Relaxed structures from a DFT study of interstitial O in amorphous In-Ga oxide (In:Ga = 1:1)

They can include metastable forms and reference structures, such as a clean host or a free molecule. Learned potentials proposed many of the starting structures, and made any amorphous part.

A periodic cell (Ga36In36O109), relaxed in r2SCAN:
181
Lattice="13.2056 0 0 0 13.2056 0 0 0 13.2056" pbc="T T T"
O 12.18 3.309 0.005
Ga 1.789 6.456 0.181
In 10.499 4.649 0.501
In 0.983 3.271 0.631
O 6.364 8.433 0.553
Ga 12.495 8.883 0.633
O 4.375 3.268 0.825
O 7.124 3.338 0.782
Ga 5.796 4.555 0.8
O 9.113 6.403 0.886
O 2.97 7.593 1.004
Ga 2.442 9.353 1.003
In 6.557 12.758 1.003
O 9.636 2.573 1.144
O 11.863 11.022 1.362
O 1.714 11.907 1.409
O 1.558 5.141 1.464
O 4.553 0.151 1.552
In 11.338 1.493 1.607
Ga 7.502 9.459 1.636
O 0.713 9.418 1.711
O 7.77 11.269 1.75
O 9.312 9.2 1.846
O 2.147 1.864 1.855
Ga 3.984 1.884 2.027
O 5.442 5.882 1.986
In 4.866 7.965 2.041
Ga 10.008 7.473 2.105
O 11.766 8.041 2.105
O 3.81 9.91 2.093
In 9.814 11.218 2.341
O 12.924 2.689 2.418
Ga 0.222 11.477 2.413
O 10.783 5.184 2.476
O 10.182 0.067 2.633
In 8.09 2.567 2.571
O 7.022 0.818 2.702
In 3.625 11.853 2.662
O 12.912 0.031 2.926
O 6.526 8.901 3.091
Ga 0.906 1.419 3.159
O 7.199 4.293 3.399
In 2.318 5.797 3.395
Ga 13.001 8.64 3.424
In 12.088 4.167 3.716
Ga 5.673 5.317 3.732
O 3.833 7.244 3.714
O 4.529 1.9 3.811
O 9.328 7.161 3.795
O 0.855 7.275 3.921
O 9.629 3.081 4.014
In 9.029 5.125 4.006
O 0.215 10.476 4.009
O 3.981 4.569 4.077
Ga 5.915 0.671 4.158
O 2.265 12.338 4.167
O 5.028 12.235 4.361
In 11.253 13.195 4.433
O 10.407 11.121 4.483
O 0.837 4.658 4.564
Ga 7.076 8.372 4.73
O 1.657 1.775 4.774
O 6.482 6.622 4.811
O 11.783 8.674 4.919
O 12.053 2.342 4.972
O 11.461 5.568 5.205
Ga 4.191 3.203 5.336
Ga 10.173 7.802 5.32
O 7.595 11.723 5.266
Ga 2.745 0.441 5.449
O 8.643 8.962 5.491
Ga 1.595 11.045 5.456
Ga 10.271 2.405 5.596
In 3.972 8.034 5.578
Ga 12.033 10.473 5.646
Ga 5.842 11.131 5.642
O 9.689 0.657 5.703
O 6.799 1.203 5.683
In 0.127 6.469 5.733
O 5.747 9.276 5.734
O 12.527 12.386 5.802
O 2.859 9.76 5.913
Ga 9.115 10.688 5.862
O 5.843 3.828 5.997
O 8.742 5.24 6.025
In 0.711 3.187 6.073
Ga 8.086 0.03 6.426
O 3.889 1.548 6.354
O 2.242 6.859 6.359
In 6.811 5.688 6.699
O 0.381 10.302 6.713
O 2.19 12.429 6.742
O 2.966 3.875 6.771
O 4.798 6.588 7.043
O 10.431 7.311 7.032
Ga 6.615 2.487 7.081
In 10.533 5.149 7.127
O 10.723 10.328 7.056
O 10.494 3.03 7.257
Ga 3.215 5.641 7.393
O 5.487 11.683 7.385
O 13.004 4.734 7.486
O 13.192 7.65 7.494
O 8.62 11.624 7.504
O 0.453 1.851 7.596
In 1.696 8.901 7.581
In 12.948 13.137 7.676
O 7.346 7.337 7.991
O 7.804 0.989 8.058
Ga 3.485 2.317 8.098
O 7.923 3.414 8.099
In 3.578 11.994 8.241
O 10.948 0.076 8.432
O 5.299 2.641 8.423
In 11.393 8.588 8.383
O 7.372 4.698 8.493
O 3.533 8.777 8.596
Ga 10.238 11.595 8.579
In 5.472 8 8.669
In 9.645 1.868 8.832
In 7.004 11.332 8.906
In 0.46 6.199 9.004
O 3.538 0.669 9.134
In 13.031 3.201 9.12
O 10.051 5.749 9.053
O 2.525 5.776 9.077
Ga 8.68 7.024 9.202
O 0.847 12.412 9.279
O 2.233 2.911 9.362
O 9.619 8.564 9.535
O 1.122 9.545 9.642
O 11.507 10.541 9.628
O 6.332 9.592 9.764
In 6.04 1.446 9.915
O 10.986 3.314 9.856
O 12.39 7.504 9.945
O 5.289 6.396 9.962
Ga 0.055 10.963 10.088
O 3.757 11.209 10.12
O 8.909 11.494 10.071
In 1.765 0.982 10.35
O 6.315 12.684 10.287
O 13.029 1.582 10.449
In 6.416 4.724 10.406
O 0.479 4.712 10.468
Ga 2.392 4.434 10.564
In 2.963 9.363 10.587
Ga 10.09 4.895 10.655
O 7.211 2.882 10.789
O 8.214 6.067 10.827
O 9.62 1.127 10.912
O 4.328 4.088 10.986
In 9.843 9.762 11.206
In 4.508 12.533 11.53
Ga 8.92 12.724 11.49
In 11.436 2.13 11.626
Ga 4.428 6.493 11.576
Ga 12.108 7.245 11.679
O 4.415 8.352 11.681
O 4.953 1.345 11.786
O 2.686 5.949 11.869
In 6.122 9.609 11.873
O 13.17 11.409 11.947
O 9.619 3.755 12.026
O 11.041 5.84 11.972
O 2.497 13.121 11.984
O 2.131 2.957 12.105
O 8.135 9.006 12.083
Ga 3.972 2.791 12.248
O 11.392 8.86 12.376
O 10.016 11.528 12.446
In 8.211 2.35 12.517
O 5.953 5.713 12.517
O 2.37 10.113 12.537
In 7.777 7.015 12.662
O 7.841 0.31 12.768
Ga 1.615 11.778 12.773
O 0.275 7.423 12.939
O 5.583 11.361 12.865
Ga 11.703 11.966 12.936
O 11.85 0.552 13.062

A periodic cell (Ga36In36O109), relaxed in HSE06:
181
Lattice="13.2056 0 0 0 13.2056 0 0 0 13.2056" pbc="T T T"
O 12.19 3.314 0.008
Ga 1.813 6.451 0.19
In 10.516 4.653 0.496
In 0.983 3.291 0.646
O 6.368 8.455 0.556
Ga 12.517 8.823 0.622
O 4.408 3.249 0.826
O 7.15 3.39 0.779
Ga 5.791 4.57 0.807
O 9.144 6.428 0.872
O 2.99 7.618 0.972
Ga 2.444 9.369 0.991
In 6.564 12.774 0.98
O 9.629 2.57 1.149
O 11.853 11.046 1.379
O 1.709 11.889 1.404
O 1.581 5.15 1.484
O 4.562 0.146 1.564
In 11.324 1.499 1.605
O 0.711 9.399 1.693
Ga 7.488 9.482 1.65
O 7.77 11.288 1.74
O 2.147 1.881 1.867
O 9.296 9.221 1.868
Ga 3.986 1.88 2.029
O 5.428 5.887 2.001
In 4.859 7.967 2.044
Ga 9.995 7.502 2.108
O 11.76 8.04 2.103
O 3.818 9.924 2.069
O 12.909 2.677 2.413
In 9.811 11.227 2.355
Ga 0.218 11.472 2.413
O 10.781 5.135 2.477
O 10.207 0.062 2.635
In 8.08 2.597 2.566
O 7.017 0.85 2.673
In 3.638 11.85 2.662
O 12.927 0.021 2.944
O 6.527 8.882 3.089
Ga 0.899 1.422 3.155
O 7.212 4.324 3.395
In 2.314 5.791 3.429
Ga 12.995 8.63 3.43
In 12.099 4.167 3.716
Ga 5.68 5.321 3.741
O 3.797 7.267 3.704
O 4.544 1.916 3.804
O 9.358 7.144 3.798
O 0.815 7.242 3.93
O 9.586 3.078 4.033
In 9.043 5.121 4.019
O 0.231 10.461 3.998
Ga 5.922 0.68 4.141
O 3.992 4.587 4.112
O 2.298 12.31 4.176
O 5.068 12.228 4.325
In 11.263 13.176 4.428
O 10.403 11.119 4.484
O 0.838 4.633 4.568
Ga 7.059 8.371 4.739
O 1.619 1.747 4.786
O 6.45 6.63 4.835
O 11.764 8.692 4.905
O 12.044 2.357 4.965
O 11.473 5.528 5.229
Ga 10.171 7.811 5.325
O 7.619 11.715 5.267
Ga 4.212 3.201 5.351
Ga 2.718 0.431 5.458
O 8.636 8.954 5.487
Ga 1.615 11.015 5.452
Ga 10.269 2.397 5.584
In 3.972 8.01 5.58
Ga 5.863 11.135 5.618
O 9.714 0.646 5.686
O 6.804 1.188 5.674
O 5.731 9.287 5.706
Ga 12.037 10.466 5.653
In 0.13 6.437 5.752
O 12.513 12.375 5.811
O 2.848 9.713 5.922
Ga 9.122 10.677 5.867
O 5.864 3.814 6.012
O 8.724 5.284 6.026
In 0.683 3.17 6.074
O 3.869 1.542 6.337
O 2.246 6.819 6.341
Ga 8.109 0.031 6.407
In 6.8 5.69 6.719
O 0.389 10.285 6.693
O 2.217 12.391 6.737
O 2.993 3.861 6.79
O 10.463 7.304 7.024
Ga 6.641 2.468 7.092
In 10.496 5.149 7.126
O 4.793 6.596 7.057
O 10.721 10.316 7.059
O 10.449 3.043 7.239
Ga 3.219 5.63 7.395
O 5.512 11.67 7.361
O 13.04 4.721 7.492
O 0.006 7.642 7.492
O 8.617 11.614 7.507
O 0.42 1.85 7.601
In 1.693 8.905 7.59
In 12.91 13.146 7.669
O 7.861 1.015 8.014
O 7.328 7.335 8.022
Ga 3.48 2.315 8.094
O 7.89 3.442 8.137
In 3.636 12.017 8.208
O 10.933 0.061 8.429
O 5.301 2.568 8.408
In 11.39 8.566 8.391
O 7.3 4.682 8.511
O 3.513 8.746 8.614
Ga 10.225 11.582 8.583
In 5.459 8.002 8.693
In 9.675 1.859 8.821
In 7.006 11.342 8.903
O 9.998 5.726 9.05
In 0.485 6.191 8.992
O 3.478 0.662 9.097
In 13.071 3.208 9.14
O 2.534 5.766 9.077
Ga 8.656 7.021 9.238
O 0.768 12.419 9.271
O 2.234 2.901 9.378
O 9.633 8.54 9.556
O 1.114 9.557 9.645
O 11.488 10.524 9.626
O 11.012 3.309 9.844
O 6.314 9.617 9.759
O 12.398 7.476 9.926
In 6.04 1.495 9.964
O 5.29 6.417 9.994
Ga 0.031 10.959 10.091
O 3.728 11.226 10.082
O 8.896 11.504 10.078
O 6.248 12.718 10.203
In 1.743 0.936 10.307
In 6.411 4.753 10.444
O 13.049 1.607 10.475
O 0.498 4.728 10.463
Ga 2.408 4.435 10.574
Ga 10.118 4.873 10.645
In 2.958 9.391 10.575
O 7.191 2.914 10.844
O 9.642 1.138 10.899
O 8.196 6.075 10.857
O 4.341 4.069 10.98
In 9.846 9.755 11.211
In 4.494 12.532 11.49
Ga 8.959 12.74 11.489
In 11.449 2.139 11.628
Ga 4.431 6.545 11.598
Ga 12.119 7.228 11.66
O 4.419 8.398 11.665
O 4.918 1.335 11.779
O 2.712 5.954 11.879
In 6.133 9.623 11.869
O 13.163 11.427 11.947
O 9.651 3.741 12.025
O 11.05 5.829 11.959
O 2.485 13.112 11.953
O 2.138 3.015 12.145
O 8.132 9.002 12.067
Ga 3.966 2.797 12.254
O 11.415 8.844 12.365
O 10.034 11.524 12.423
In 8.227 2.368 12.536
O 5.939 5.747 12.54
O 2.358 10.121 12.525
O 7.84 0.327 12.735
In 7.78 7.03 12.68
O 5.607 11.395 12.815
Ga 1.609 11.783 12.768
O 0.277 7.379 12.934
Ga 11.706 11.968 12.952
O 11.812 0.558 13.066

A periodic cell (Ga36In36O109, charge -1, net moment 1 μB), relaxed in r2SCAN:
181
Lattice="13.2056 0 0 0 13.2056 0 0 0 13.2056" pbc="T T T"
Ga 1.805 6.479 0.182
In 10.566 4.621 0.467
In 0.995 3.291 0.595
O 6.376 8.404 0.623
O 7.201 3.341 0.719
Ga 12.516 8.925 0.678
O 4.459 3.215 0.813
Ga 5.862 4.543 0.915
O 9.069 6.277 0.932
O 9.712 2.557 1.114
O 2.956 7.573 1.115
Ga 2.475 9.346 1.069
In 6.634 12.716 1.078
O 1.563 5.141 1.426
O 11.886 11.033 1.391
O 4.587 0.123 1.528
O 1.746 11.943 1.452
In 11.351 1.422 1.647
Ga 7.567 9.355 1.719
O 0.749 9.469 1.741
O 2.132 1.883 1.819
O 7.826 11.187 1.791
O 9.356 9.064 1.948
Ga 3.979 1.857 2.005
O 5.365 5.832 2.088
Ga 10.139 7.246 2.149
In 4.884 7.901 2.116
O 11.255 5.534 2.159
O 11.774 8.184 2.177
O 3.825 9.873 2.194
O 12.858 2.748 2.408
In 9.862 11.127 2.427
Ga 0.241 11.516 2.446
In 8.136 2.591 2.502
O 10.18 0.024 2.681
O 7.042 0.843 2.749
In 3.655 11.851 2.692
O 12.899 0.068 2.934
Ga 0.862 1.495 3.102
O 6.535 8.836 3.158
O 6.924 4.148 3.276
In 2.229 5.771 3.362
Ga 13.013 8.674 3.473
In 11.863 4.274 3.664
O 4.435 1.805 3.805
O 9.744 3.467 3.785
O 9.371 6.97 3.825
O 3.712 4.391 3.927
Ga 5.426 5.215 3.88
O 3.949 7.059 3.856
O 0.945 7.357 3.96
O 0.197 10.505 4.044
Ga 5.888 0.68 4.191
In 8.467 5.138 4.222
O 2.258 12.305 4.192
O 5.071 12.178 4.324
In 11.209 0.13 4.525
O 0.682 4.675 4.563
O 10.398 11.148 4.56
O 1.512 1.783 4.765
O 6.639 6.481 4.82
Ga 7.092 8.317 4.795
O 11.814 2.376 4.946
O 11.795 8.678 4.976
O 11.452 5.74 5.236
Ga 3.988 3.159 5.309
Ga 10.247 7.654 5.324
O 7.58 11.704 5.317
Ga 2.591 0.446 5.444
O 8.691 8.919 5.471
Ga 1.526 11.04 5.475
O 9.544 0.777 5.636
Ga 9.915 2.605 5.564
In 3.909 8.07 5.62
In 0.168 6.498 5.74
Ga 11.963 10.505 5.673
Ga 5.837 11.108 5.654
O 6.579 1.143 5.818
O 8.137 3.277 5.795
O 5.577 4.026 5.799
O 5.742 9.233 5.767
O 12.492 12.412 5.82
Ga 9.073 10.68 5.898
In 0.42 3.149 6
O 2.804 9.782 5.96
O 8.782 5.392 6.237
O 3.726 1.541 6.317
O 2.227 6.879 6.415
Ga 8.009 0.138 6.472
O 2.893 3.891 6.796
In 6.726 5.736 6.85
O 0.313 10.318 6.769
O 2.079 12.432 6.772
Ga 6.703 2.824 6.989
O 4.766 6.654 7.081
O 10.412 7.339 7.107
O 10.648 10.357 7.113
In 10.69 5.17 7.199
O 10.51 3.075 7.251
Ga 3.206 5.626 7.403
O 5.442 11.615 7.409
O 12.956 4.751 7.525
O 13.192 7.658 7.53
O 0.423 1.85 7.574
O 8.584 11.777 7.551
In 1.666 8.934 7.651
In 13.058 13.078 7.696
O 7.88 1.33 8.06
Ga 3.434 2.308 8.059
O 7.342 7.361 8.065
O 7.15 4.288 8.222
O 5.26 2.558 8.256
In 3.529 11.975 8.259
O 11.025 0.043 8.428
In 11.409 8.62 8.413
O 3.537 8.855 8.614
Ga 10.241 11.599 8.611
In 5.452 8.038 8.73
In 9.829 1.815 8.801
In 6.993 11.288 8.922
In 0.475 6.214 9.04
O 3.481 0.66 9.093
O 10.021 5.716 9.068
O 2.54 5.799 9.098
In 13.126 3.184 9.151
Ga 8.714 7.044 9.232
O 0.912 12.378 9.338
O 2.241 2.925 9.381
O 9.645 8.571 9.579
O 11.546 10.544 9.648
In 6.163 1.468 9.721
O 1.156 9.53 9.723
O 6.348 9.585 9.837
O 11.064 3.293 9.852
O 5.342 6.399 9.967
O 12.395 7.51 9.973
Ga 0.082 10.954 10.148
O 8.932 11.447 10.094
In 6.483 4.695 10.154
O 3.82 11.23 10.157
O 6.42 12.731 10.249
In 1.837 0.994 10.425
O 13.085 1.548 10.465
O 0.506 4.724 10.493
Ga 2.419 4.454 10.584
In 3.022 9.381 10.645
O 7.301 2.889 10.677
Ga 10.119 4.862 10.652
O 8.191 6.014 10.791
O 9.669 1.081 10.899
O 4.377 4.182 10.983
In 9.839 9.741 11.265
In 4.625 12.583 11.52
Ga 8.925 12.705 11.498
O 5.004 1.412 11.609
In 11.472 2.092 11.631
Ga 4.499 6.386 11.598
Ga 12.117 7.264 11.715
O 4.449 8.289 11.694
O 2.706 5.969 11.882
O 9.682 3.704 12.003
O 11.009 5.879 11.951
In 6.141 9.552 11.963
O 0.022 11.402 12.005
O 2.592 13.117 12.033
O 2.213 2.964 12.094
O 8.151 8.911 12.112
Ga 4.072 2.835 12.216
In 8.216 2.34 12.436
O 11.42 8.884 12.41
O 10.041 11.523 12.458
O 5.973 5.702 12.613
O 2.451 10.117 12.604
In 7.783 6.917 12.683
O 7.871 0.304 12.795
Ga 1.689 11.784 12.818
O 5.672 11.379 12.854
O 0.292 7.458 12.965
Ga 11.728 11.952 12.958
O 11.892 0.538 13.081
O 12.251 3.328 13.117

A periodic cell (Ga36In36O109, charge -1, net moment 1 μB), relaxed in HSE06:
181
Lattice="13.2056 0 0 0 13.2056 0 0 0 13.2056" pbc="T T T"
Ga 1.828 6.48 0.19
In 10.584 4.635 0.451
In 1.002 3.317 0.609
O 6.374 8.427 0.623
O 7.221 3.398 0.723
Ga 12.54 8.872 0.668
O 4.486 3.193 0.802
Ga 5.841 4.56 0.907
O 9.098 6.317 0.897
O 9.715 2.567 1.12
O 2.993 7.602 1.056
Ga 2.485 9.364 1.052
In 6.642 12.732 1.053
O 11.877 11.048 1.41
O 1.74 11.933 1.447
O 4.595 0.12 1.543
O 1.585 5.159 1.451
In 11.341 1.423 1.653
O 0.753 9.448 1.721
Ga 7.56 9.374 1.724
O 2.131 1.907 1.834
O 7.827 11.204 1.776
Ga 3.982 1.853 2.001
O 9.345 9.081 1.977
O 5.375 5.815 2.133
In 4.883 7.891 2.119
O 11.228 5.516 2.162
Ga 10.131 7.256 2.153
O 11.771 8.175 2.167
O 3.839 9.896 2.161
O 12.84 2.744 2.408
In 9.858 11.132 2.438
Ga 0.237 11.515 2.446
In 8.141 2.612 2.494
O 10.195 0.02 2.686
O 7.047 0.869 2.722
In 3.665 11.85 2.695
O 12.906 0.064 2.937
Ga 0.851 1.5 3.099
O 6.54 8.816 3.149
O 6.986 4.156 3.308
In 2.228 5.776 3.401
Ga 12.998 8.664 3.478
In 11.859 4.274 3.66
O 4.464 1.841 3.79
O 9.746 3.462 3.805
O 9.394 6.964 3.84
O 3.864 7.145 3.818
Ga 5.48 5.156 3.909
O 3.727 4.438 3.988
O 0.878 7.311 3.97
O 0.21 10.49 4.031
Ga 5.9 0.696 4.176
O 2.281 12.285 4.201
In 8.509 5.143 4.251
O 5.096 12.189 4.302
In 11.205 0.118 4.522
O 0.676 4.634 4.578
O 10.387 11.149 4.561
O 1.47 1.759 4.775
O 6.629 6.481 4.839
Ga 7.07 8.315 4.795
O 11.8 2.343 4.931
O 11.763 8.702 4.959
Ga 3.999 3.162 5.329
O 11.46 5.685 5.256
Ga 10.229 7.691 5.338
O 7.592 11.704 5.323
Ga 2.56 0.438 5.452
O 8.669 8.916 5.482
Ga 1.531 11.017 5.47
O 9.554 0.771 5.64
Ga 9.927 2.593 5.569
In 3.898 8.058 5.619
Ga 5.849 11.115 5.63
O 5.72 9.245 5.731
Ga 11.956 10.502 5.677
O 6.6 1.142 5.806
O 8.156 3.267 5.835
O 5.608 4.013 5.783
In 0.167 6.448 5.762
O 12.474 12.403 5.818
Ga 9.071 10.678 5.899
In 0.34 3.111 5.992
O 2.786 9.752 5.977
O 3.703 1.539 6.296
O 8.759 5.356 6.26
O 2.231 6.835 6.394
Ga 8.019 0.142 6.477
O 2.975 3.886 6.848
O 0.307 10.31 6.754
O 2.08 12.408 6.77
In 6.726 5.748 6.869
Ga 6.697 2.817 6.996
O 4.771 6.672 7.083
O 10.441 7.326 7.102
O 10.637 10.345 7.114
O 10.53 3.073 7.247
In 10.668 5.168 7.208
Ga 3.224 5.632 7.416
O 5.458 11.601 7.386
O 12.958 4.74 7.531
O 0.004 7.65 7.523
O 0.396 1.844 7.577
O 8.578 11.768 7.556
In 1.655 8.943 7.66
In 13.039 13.072 7.681
O 7.919 1.334 8.067
Ga 3.441 2.312 8.06
O 7.328 7.359 8.098
O 5.277 2.461 8.236
O 7.066 4.29 8.238
In 3.576 11.996 8.213
O 11.022 0.022 8.42
In 11.404 8.598 8.42
O 3.516 8.825 8.626
Ga 10.232 11.584 8.613
In 9.869 1.798 8.787
In 5.439 8.039 8.753
In 6.996 11.291 8.917
O 3.419 0.65 9.045
In 0.494 6.203 9.023
O 9.95 5.676 9.073
O 2.54 5.795 9.1
In 13.168 3.184 9.162
Ga 8.683 7.038 9.285
O 0.837 12.385 9.335
O 2.25 2.912 9.403
O 9.661 8.54 9.608
O 11.53 10.522 9.643
In 6.212 1.492 9.744
O 1.147 9.544 9.723
O 11.1 3.279 9.845
O 6.335 9.604 9.829
O 5.314 6.405 9.977
O 12.403 7.484 9.951
O 3.79 11.253 10.113
O 8.931 11.459 10.102
In 6.468 4.719 10.178
Ga 0.057 10.95 10.153
O 6.369 12.739 10.187
In 1.817 0.943 10.38
O 13.105 1.569 10.487
O 0.518 4.731 10.48
Ga 2.431 4.454 10.596
Ga 10.197 4.823 10.634
In 3.016 9.413 10.628
O 7.288 2.921 10.721
O 8.127 6.052 10.822
O 9.703 1.092 10.888
O 4.39 4.171 10.978
In 9.839 9.737 11.271
In 4.613 12.587 11.477
Ga 8.971 12.723 11.502
O 4.982 1.405 11.579
In 11.496 2.091 11.641
Ga 4.49 6.439 11.609
Ga 12.132 7.259 11.693
O 4.456 8.335 11.662
O 11.039 5.863 11.927
O 2.719 5.977 11.886
O 9.709 3.702 11.998
In 6.146 9.577 11.958
O 0.017 11.42 12.005
O 2.582 13.114 12.004
O 2.222 3.022 12.13
O 8.143 8.933 12.112
Ga 4.07 2.832 12.205
O 11.442 8.875 12.398
O 10.062 11.52 12.442
In 8.229 2.371 12.456
O 5.937 5.753 12.646
O 2.443 10.131 12.586
In 7.766 6.945 12.699
O 7.881 0.329 12.769
O 5.686 11.415 12.81
Ga 1.685 11.793 12.814
O 0.295 7.424 12.957
Ga 11.735 11.951 12.979
O 11.86 0.54 13.093
O 12.266 3.336 13.118

A periodic cell (Ga36In36O109, charge -2), relaxed in r2SCAN:
181
Lattice="13.2056 0 0 0 13.2056 0 0 0 13.2056" pbc="T T T"
Ga 1.811 6.446 0.192
In 10.501 4.643 0.509
In 0.984 3.295 0.566
O 6.349 8.445 0.577
Ga 12.517 8.891 0.662
O 4.362 3.292 0.753
O 7.101 3.351 0.826
Ga 5.772 4.577 0.857
O 9.116 6.407 0.887
O 3.026 7.64 0.869
Ga 2.466 9.377 1.027
In 6.623 12.788 1.128
O 9.652 2.624 1.184
O 11.843 11.015 1.341
O 1.707 11.933 1.437
O 4.555 0.122 1.483
O 1.564 5.133 1.474
In 11.312 1.479 1.618
O 2.158 1.817 1.688
O 0.737 9.435 1.717
Ga 7.462 9.466 1.687
O 9.285 9.228 1.79
Ga 3.989 1.875 1.926
O 7.748 11.264 1.899
O 5.475 5.846 2.113
Ga 9.982 7.521 2.092
In 4.849 7.902 2.057
O 11.735 8.099 2.125
O 3.844 9.946 2.087
O 12.95 2.643 2.348
In 9.816 11.22 2.382
Ga 0.214 11.428 2.422
O 10.851 5.186 2.469
O 10.171 0.068 2.649
In 8.104 2.617 2.616
In 3.633 11.876 2.716
O 7.062 0.849 2.787
O 12.904 13.199 2.893
Ga 0.959 1.34 3.025
O 6.507 8.854 3.123
O 7.321 4.388 3.45
Ga 12.886 8.593 3.547
O 4.658 2.029 3.628
In 2.213 5.748 3.578
O 3.614 7.319 3.605
In 12.103 4.073 3.703
O 9.345 7.243 3.795
Ga 5.704 5.197 3.865
O 0.58 7.091 3.953
O 0.158 10.433 4.021
O 9.643 3.114 4.052
O 3.919 4.572 4.067
In 9.187 5.179 4.056
Ga 5.897 0.762 4.235
O 2.192 12.271 4.186
O 5.069 12.279 4.338
In 11.264 0.05 4.451
O 10.372 11.18 4.514
O 1.803 1.733 4.564
O 0.76 4.462 4.664
Ga 6.991 8.431 4.809
O 11.974 2.188 4.871
O 6.219 6.725 4.909
O 11.664 8.776 4.978
Ga 4.128 3.107 5.221
O 11.377 5.395 5.208
O 7.557 11.815 5.323
Ga 10.065 7.864 5.402
Ga 1.696 10.879 5.387
In 3.999 7.832 5.53
Ga 2.642 0.349 5.634
Ga 10.263 2.411 5.642
O 8.561 9.038 5.58
O 6.854 1.384 5.686
O 2.583 9.303 5.708
Ga 12.035 10.569 5.698
Ga 5.809 11.217 5.708
O 9.696 0.666 5.784
O 5.767 3.923 5.812
O 5.643 9.355 5.762
In 0.072 6.294 5.855
Ga 9.082 10.801 5.888
O 12.474 12.471 5.887
O 8.751 5.698 6.002
O 4.093 1.413 6.123
In 0.751 2.842 6.059
O 2.266 6.449 6.065
Ga 8.042 0.174 6.478
O 2.832 11.905 6.584
O 2.929 3.683 6.717
In 6.804 5.726 6.739
O 0.414 10.442 6.734
O 1.703 1.128 7.123
Ga 6.572 2.732 7.11
O 4.726 6.563 7.146
O 10.598 7.361 7.053
O 10.684 10.379 7.092
O 9.862 3.191 7.202
In 10.503 5.204 7.169
Ga 3.185 5.452 7.302
O 12.56 2.232 7.486
O 0.142 7.722 7.504
O 5.629 11.752 7.496
O 8.637 11.806 7.535
O 12.801 4.98 7.621
In 1.708 9.064 7.631
In 12.975 0.191 7.713
Ga 3.332 2.071 7.922
O 7.755 1.31 8.071
O 7.205 4.235 8.129
O 7.31 7.316 8.078
O 5.146 2.571 8.33
In 11.466 8.645 8.415
In 3.702 11.901 8.399
O 10.974 0.088 8.541
O 3.573 9.003 8.587
Ga 10.28 11.61 8.592
In 5.419 8.01 8.703
In 9.727 1.822 8.823
O 2.536 5.717 8.997
In 0.504 6.28 9.049
In 7.09 11.299 8.964
O 9.951 5.773 9.071
O 3.665 0.605 9.245
In 12.979 3.317 9.178
O 2.136 2.851 9.271
Ga 8.659 7.1 9.286
O 0.892 12.505 9.271
O 9.679 8.579 9.574
O 11.578 10.557 9.614
O 1.193 9.679 9.692
In 5.987 1.393 9.797
O 6.406 9.55 9.771
O 10.905 3.337 9.864
In 6.403 4.649 10.032
O 5.305 6.375 9.96
O 12.453 7.586 9.991
Ga 0.076 11.08 10.092
O 8.986 11.409 10.056
O 4.06 11.191 10.295
In 1.778 1.035 10.401
O 6.724 12.757 10.439
O 13.011 1.628 10.457
Ga 2.407 4.396 10.488
O 0.515 4.768 10.505
O 7.157 2.872 10.698
Ga 9.988 4.894 10.664
In 3.002 9.433 10.657
O 8.129 6.004 10.8
O 9.539 1.117 10.902
O 4.326 4.093 10.888
In 9.834 9.77 11.268
Ga 8.672 12.746 11.41
In 11.369 2.103 11.623
Ga 4.448 6.424 11.578
O 4.452 8.314 11.6
Ga 12.092 7.244 11.704
In 4.566 12.583 11.73
O 5.016 1.372 11.765
O 2.693 5.912 11.858
O 10.983 5.859 11.944
In 6.13 9.59 11.879
O 2.159 2.914 12.03
O 8.122 8.901 12.035
O 13.139 11.479 11.959
O 2.512 13.108 11.995
O 9.56 3.759 12.053
Ga 4.013 2.827 12.181
O 11.399 8.868 12.408
O 9.906 11.572 12.443
In 8.102 2.39 12.482
O 5.898 5.739 12.601
O 2.375 10.165 12.565
In 7.721 6.945 12.677
Ga 1.577 11.814 12.813
O 7.874 0.37 12.897
O 5.73 11.362 12.908
Ga 11.61 11.976 12.926
O 0.261 7.396 12.969
O 11.815 0.56 13.061
O 12.184 3.344 13.137
